Relaxed structures from a DFT study of Os on W's site in free-standing monolayer 2H-WS2

They can include metastable forms and reference structures, such as a clean host or a free molecule. Learned potentials proposed many of the starting structures, and made any amorphous part.

A slab (OsS72W35, charge +1, net moment 1 μB), relaxed in rev-vdW-DF2:
108
Lattice="19.0394 0 0 -9.5197 16.4886 0 0 0 19" pbc="T T F"
S 6.363 1.838 7.922
S 9.526 1.834 7.923
S 12.694 1.83 7.922
S 15.873 1.822 7.926
S 3.208 1.852 7.918
S -1.577 4.563 7.924
S 1.591 4.586 7.911
S 4.773 4.592 7.922
S 7.942 4.585 7.923
S 11.111 4.582 7.923
S 14.283 4.574 7.925
S -3.174 7.32 7.926
S -0.002 7.322 7.926
S 3.174 7.326 7.924
S 6.351 7.333 7.923
S 9.523 7.332 7.923
S 12.694 7.329 7.923
S -4.767 10.08 7.926
S -1.593 10.073 7.924
S 1.58 10.071 7.924
S 4.754 10.071 7.923
S 7.932 10.078 7.922
S 11.102 10.082 7.925
S -6.356 12.841 7.923
S -3.179 12.826 7.926
S -0.008 12.822 7.924
S 3.159 12.816 7.922
S 6.326 12.811 7.923
S 9.514 12.835 7.926
S 7.878 15.541 7.903
S -4.753 15.573 7.911
S -1.588 15.575 7.924
S 1.579 15.57 7.924
S 4.737 15.562 7.923
S 0.028 1.777 7.97
S -7.967 15.625 7.97
W 3.226 0.037 9.5
W 6.346 0.002 9.5
W 9.518 0.002 9.5
W 12.683 0 9.5
W -1.576 2.736 9.5
W 11.112 2.749 9.5
W 14.282 2.739 9.5
W 1.645 2.775 9.5
W 4.783 2.762 9.5
W 7.945 2.753 9.5
W 0.005 5.486 9.5
W 3.175 5.495 9.5
W 6.357 5.504 9.5
W 9.526 5.5 9.5
W 12.696 5.496 9.5
W 15.871 5.483 9.5
W -1.59 8.239 9.5
W 1.586 8.239 9.5
W 4.761 8.242 9.5
W 7.937 8.248 9.5
W 11.108 8.248 9.5
W 14.277 8.243 9.5
W -3.179 10.992 9.5
W -0.007 10.989 9.5
W 3.167 10.987 9.5
W 6.341 10.984 9.5
W 9.513 10.999 9.5
W 12.684 11.003 9.5
W -1.591 13.743 9.5
W 1.578 13.737 9.5
W 4.742 13.73 9.5
W 7.903 13.737 9.5
W -7.939 13.756 9.5
W -4.766 13.751 9.5
Os 9.383 16.411 9.5
W 6.329 16.464 9.5
S 0.028 1.777 11.03
S -7.967 15.625 11.03
S 6.363 1.838 11.077
S 9.526 1.834 11.077
S 12.694 1.831 11.078
S 15.872 1.822 11.074
S 3.208 1.852 11.082
S -1.577 4.563 11.076
S 1.591 4.586 11.089
S 4.773 4.592 11.077
S 7.942 4.585 11.076
S 11.111 4.582 11.076
S 14.283 4.574 11.075
S -3.174 7.32 11.074
S -0.002 7.322 11.074
S 3.175 7.326 11.076
S 6.352 7.333 11.077
S 9.524 7.332 11.076
S 12.693 7.329 11.076
S -4.767 10.08 11.074
S -1.593 10.073 11.076
S 1.58 10.071 11.076
S 4.754 10.071 11.076
S 7.933 10.078 11.077
S 11.102 10.082 11.075
S -6.356 12.841 11.076
S -3.18 12.826 11.074
S -0.008 12.822 11.076
S 3.159 12.816 11.078
S 6.326 12.811 11.077
S 9.514 12.835 11.074
S 7.878 15.541 11.097
S -4.753 15.573 11.088
S -1.588 15.575 11.076
S 1.579 15.57 11.076
S 4.738 15.562 11.077

A slab (OsS72W35), relaxed in rev-vdW-DF2:
108
Lattice="19.0394 0 0 -9.5197 16.4886 0 0 0 19" pbc="T T F"
S 6.383 1.841 7.925
S 9.534 1.833 7.925
S 12.698 1.826 7.924
S 15.88 1.808 7.929
S 3.251 1.877 7.912
S -1.566 4.541 7.927
S 1.6 4.581 7.903
S 4.785 4.607 7.924
S 7.951 4.59 7.925
S 11.119 4.583 7.926
S 14.291 4.566 7.929
S -3.172 7.313 7.929
S -0.002 7.312 7.93
S 3.173 7.325 7.924
S 6.355 7.34 7.924
S 9.528 7.338 7.926
S 12.697 7.331 7.926
S -4.772 10.085 7.929
S -1.599 10.069 7.926
S 1.571 10.065 7.925
S 4.744 10.067 7.923
S 7.93 10.084 7.922
S 11.1 10.093 7.929
S -3.189 12.831 7.93
S -0.017 12.817 7.925
S 3.145 12.808 7.921
S 6.306 12.798 7.923
S 9.505 12.849 7.929
S -6.37 12.862 7.927
S 7.817 15.506 7.859
S -4.752 15.583 7.903
S -1.589 15.574 7.925
S 1.57 15.564 7.924
S 4.717 15.551 7.924
S 0.063 1.726 8.005
S -7.993 15.681 8.004
W 6.349 0 9.501
W 9.517 -0.001 9.501
W 3.262 0.084 9.501
W -1.56 2.712 9.501
W 11.119 2.748 9.501
W 14.288 2.728 9.501
W 1.704 2.783 9.501
W 4.809 2.777 9.501
W 7.958 2.758 9.501
W -3.158 5.473 9.501
W 0.014 5.471 9.501
W 3.174 5.499 9.501
W 6.367 5.513 9.501
W 9.534 5.504 9.501
W 12.704 5.496 9.501
W -4.761 8.244 9.501
W -1.59 8.235 9.501
W 1.584 8.235 9.501
W 4.758 8.243 9.5
W 7.939 8.256 9.5
W 11.111 8.254 9.501
W -6.359 11.017 9.501
W -3.183 10.994 9.501
W -0.014 10.984 9.501
W 3.156 10.981 9.5
W 6.33 10.978 9.5
W 9.507 11.01 9.5
W -1.596 13.743 9.501
W 1.568 13.731 9.501
W 4.723 13.719 9.5
W 7.874 13.74 9.5
W -7.951 13.781 9.5
W -4.775 13.765 9.501
Os 9.259 16.338 9.5
W 6.317 16.437 9.5
W 3.152 16.482 9.501
S 0.064 1.726 10.996
S -7.994 15.681 10.996
S 6.383 1.841 11.078
S 9.534 1.833 11.077
S 12.698 1.825 11.079
S 15.88 1.807 11.072
S 3.251 1.877 11.09
S -1.566 4.541 11.074
S 1.6 4.581 11.099
S 4.785 4.607 11.077
S 7.951 4.591 11.077
S 11.119 4.583 11.076
S 14.291 4.566 11.073
S -3.172 7.313 11.073
S -0.002 7.312 11.072
S 3.173 7.325 11.077
S 6.355 7.341 11.076
S 9.528 7.338 11.076
S 12.697 7.331 11.076
S -4.772 10.085 11.073
S -1.599 10.069 11.076
S 1.572 10.065 11.076
S 4.745 10.067 11.077
S 7.93 10.085 11.078
S 11.1 10.094 11.072
S -3.189 12.831 11.072
S -0.017 12.817 11.077
S 3.145 12.808 11.08
S 6.307 12.798 11.076
S 9.505 12.849 11.071
S -6.371 12.862 11.074
S 7.818 15.506 11.141
S -4.753 15.583 11.099
S -1.589 15.574 11.078
S 1.571 15.564 11.078
S 4.717 15.551 11.077

A slab (OsS72W35, charge -1, net moment 1 μB), relaxed in rev-vdW-DF2:
108
Lattice="19.0394 0 0 -9.5197 16.4886 0 0 0 19" pbc="T T F"
S 6.374 1.838 7.925
S 9.531 1.832 7.925
S 12.697 1.829 7.925
S 15.874 1.817 7.929
S 3.233 1.867 7.916
S -1.569 4.565 7.912
S 1.59 4.574 7.906
S 4.778 4.602 7.925
S 7.947 4.588 7.926
S 11.118 4.583 7.927
S 14.291 4.574 7.93
S -3.17 7.32 7.928
S -0.001 7.317 7.93
S 3.17 7.322 7.926
S 6.352 7.337 7.926
S 9.527 7.336 7.927
S 12.698 7.332 7.927
S -4.764 10.084 7.926
S -1.593 10.072 7.925
S 1.576 10.068 7.924
S 4.746 10.066 7.924
S 7.931 10.083 7.924
S 11.104 10.092 7.93
S -3.181 12.828 7.929
S -0.011 12.818 7.925
S 3.149 12.81 7.921
S 6.313 12.801 7.925
S 9.512 12.842 7.929
S -6.361 12.852 7.926
S 7.823 15.504 7.855
S -4.741 15.574 7.899
S -1.584 15.573 7.924
S 1.578 15.565 7.925
S 4.734 15.556 7.928
S 0.031 1.691 8.03
S -7.948 15.654 7.981
W 9.521 -0.001 9.5
W 3.278 0.068 9.5
W 11.114 2.749 9.5
W 14.287 2.735 9.5
W 1.679 2.774 9.5
W 4.796 2.772 9.5
W 7.953 2.755 9.5
W 17.441 2.761 9.5
W -3.151 5.483 9.5
W 0.009 5.476 9.5
W 3.167 5.493 9.5
W 6.362 5.51 9.5
W 9.531 5.501 9.5
W 12.703 5.498 9.5
W -4.758 8.248 9.5
W -1.588 8.24 9.5
W 1.583 8.24 9.5
W 4.756 8.24 9.5
W 7.937 8.253 9.5
W 11.111 8.253 9.5
W -6.347 11.011 9.5
W -3.177 10.993 9.5
W -0.008 10.985 9.5
W 3.159 10.982 9.5
W 6.332 10.978 9.5
W 9.51 11.008 9.5
W -1.59 13.742 9.5
W 1.573 13.732 9.5
W 4.728 13.721 9.5
W 7.881 13.737 9.5
W -7.937 13.771 9.5
W -4.766 13.759 9.5
Os 9.33 16.255 9.5
W -3.168 16.483 9.5
W 3.161 16.481 9.5
W 6.324 16.462 9.5
S 0.031 1.691 10.971
S -7.948 15.654 11.018
S 6.374 1.838 11.075
S 9.531 1.832 11.075
S 12.697 1.828 11.076
S 15.873 1.816 11.071
S 3.233 1.867 11.084
S -1.569 4.565 11.089
S 1.591 4.574 11.095
S 4.778 4.602 11.075
S 7.947 4.588 11.074
S 11.118 4.583 11.074
S 14.291 4.574 11.071
S -3.17 7.32 11.073
S -0.001 7.317 11.07
S 3.17 7.323 11.075
S 6.352 7.337 11.075
S 9.527 7.336 11.073
S 12.698 7.333 11.074
S -4.764 10.084 11.074
S -1.594 10.072 11.075
S 1.576 10.068 11.077
S 4.746 10.066 11.076
S 7.931 10.083 11.076
S 11.104 10.092 11.069
S -3.181 12.828 11.071
S -0.011 12.818 11.075
S 3.149 12.81 11.079
S 6.313 12.801 11.076
S 9.512 12.843 11.07
S -6.361 12.852 11.074
S 7.823 15.503 11.145
S -4.741 15.574 11.101
S -1.584 15.573 11.076
S 1.578 15.565 11.076
S 4.734 15.556 11.072

A slab (OsS72W35, charge -2), relaxed in rev-vdW-DF2:
108
Lattice="19.0394 0 0 -9.5197 16.4886 0 0 0 19" pbc="T T F"
S 6.362 1.831 7.927
S 9.531 1.826 7.927
S 12.712 1.822 7.93
S 15.896 1.815 7.932
S 0.06 1.904 7.912
S 3.203 1.859 7.925
S -1.576 4.59 7.926
S 1.593 4.628 7.9
S 4.771 4.592 7.927
S 7.942 4.577 7.928
S 11.12 4.573 7.929
S 14.299 4.569 7.93
S -3.17 7.337 7.924
S -0.002 7.344 7.927
S 3.174 7.339 7.925
S 6.349 7.327 7.926
S 9.527 7.323 7.928
S 12.704 7.322 7.927
S -4.767 10.087 7.929
S -1.594 10.085 7.924
S 1.578 10.082 7.925
S 4.752 10.071 7.925
S 7.928 10.061 7.927
S 11.116 10.063 7.927
S -6.36 12.844 7.909
S -3.189 12.834 7.932
S -0.011 12.827 7.924
S 3.159 12.819 7.927
S 6.309 12.795 7.9
S 9.512 12.785 7.925
S 7.903 15.486 7.914
S -4.783 15.575 7.909
S -1.599 15.574 7.928
S 1.582 15.567 7.924
S 4.758 15.559 7.925
S -8.098 15.668 8.054
W 3.214 0.049 9.5
Os 18.752 0.168 9.5
W 7.947 2.744 9.5
W 11.121 2.738 9.5
W 14.306 2.733 9.5
W -1.539 2.768 9.5
W 1.674 2.84 9.5
W 4.782 2.756 9.5
W -3.163 5.507 9.5
W 0.01 5.513 9.5
W 3.166 5.512 9.5
W 6.358 5.5 9.5
W 9.528 5.492 9.5
W 12.709 5.489 9.5
W -4.756 8.249 9.5
W 4.761 8.244 9.5
W 7.935 8.232 9.5
W 11.117 8.234 9.5
W -1.59 8.257 9.5
W 1.586 8.254 9.5
W -6.35 11.015 9.5
W -3.178 10.998 9.5
W -0.01 10.999 9.5
W 3.165 10.989 9.5
W 6.33 10.991 9.5
W 9.524 10.969 9.5
W 7.899 13.618 9.5
W -1.594 13.742 9.5
W 1.575 13.738 9.5
W 4.751 13.724 9.5
W 11.084 13.681 9.5
W -4.784 13.754 9.5
W 6.355 16.438 9.5
W -3.194 16.48 9.5
W -0.001 16.483 9.5
W 3.17 16.475 9.5
S -8.098 15.668 10.947
S 6.362 1.831 11.074
S 9.531 1.826 11.073
S 12.713 1.821 11.07
S 15.896 1.815 11.068
S 0.06 1.904 11.087
S 3.203 1.86 11.075
S -1.576 4.59 11.075
S 1.593 4.628 11.1
S 4.771 4.592 11.074
S 7.942 4.576 11.073
S 11.12 4.573 11.071
S 14.299 4.569 11.07
S -3.17 7.337 11.076
S -0.002 7.344 11.073
S 3.174 7.339 11.075
S 6.349 7.327 11.074
S 9.527 7.323 11.073
S 12.704 7.322 11.073
S -4.767 10.087 11.072
S -1.594 10.085 11.076
S 1.578 10.082 11.075
S 4.752 10.071 11.075
S 7.928 10.061 11.073
S 11.116 10.063 11.074
S -6.36 12.844 11.092
S -3.189 12.834 11.069
S -0.011 12.827 11.076
S 3.159 12.819 11.073
S 6.309 12.796 11.1
S 9.511 12.785 11.075
S 7.904 15.486 11.086
S -4.783 15.575 11.092
S -1.599 15.574 11.072
S 1.582 15.567 11.076
S 4.758 15.559 11.074
